Relaxed structures from a DFT study of gaseous RhCp(PF3); name: (cyclopentadienyl)(trifluorophosphine)rhodium

They can include metastable forms and fragments. An ion may have rearranged or come apart. Learned potentials proposed many of the starting structures.

The neutral form of RhCp(PF3) (5 C, 3 F, 5 H, 1 P and 1 Rh atoms, singlet), relaxed in ωB97X-D3(BJ):
15
pbc="F F F"
Rh 0.696 0.587 -0.141
C -0.484 -0.424 1.513
C -0.912 -0.735 0.16
C 0.094 -1.578 -0.464
C 1.188 -1.603 0.411
C 0.831 -0.893 1.63
H -1.061 0.113 2.264
H -1.91 -0.551 -0.24
H 0.022 -2.051 -1.442
H 2.143 -2.097 0.231
H 1.48 -0.777 2.499
F 0.596 3.306 -1.776
P -0.258 2.083 -1.285
F -1.478 2.889 -0.706
F -0.949 1.731 -2.653

The cation of RhCp(PF3) (5 C, 3 F, 5 H, 1 P and 1 Rh atoms, charge +1, doublet), relaxed in ωB97X-D3(BJ):
15
pbc="F F F"
Rh 0.573 0.798 0.006
C -0.979 0.938 1.594
C -0.216 -0.248 1.842
C -0.287 -1.047 0.674
C -1.193 -0.383 -0.27
C -1.658 0.809 0.34
H -1.08 1.778 2.283
H 0.382 -0.457 2.73
H 0.182 -2.02 0.525
H -1.509 -0.782 -1.235
H -2.339 1.537 -0.103
F 1.773 0.757 -3.03
P 1.768 -0.015 -1.697
F 1.309 -1.412 -2.169
F 3.276 -0.254 -1.491

The anion of RhCp(PF3) (5 C, 3 F, 5 H, 1 P and 1 Rh atoms, charge -1, doublet), relaxed in ωB97X-D3(BJ):
15
pbc="F F F"
Rh 0.458 0.613 -0.215
C -0.517 -0.575 1.583
C -1.046 -1.079 0.354
C 0.016 -1.703 -0.373
C 1.21 -1.533 0.376
C 0.88 -0.83 1.587
H -1.081 -0.065 2.365
H -2.092 -1.041 0.047
H -0.073 -2.201 -1.339
H 2.2 -1.898 0.097
H 1.577 -0.571 2.385
F 0.799 3.434 -1.753
P -0.172 2.21 -1.351
F -1.389 3.182 -0.917
F -0.768 2.058 -2.847
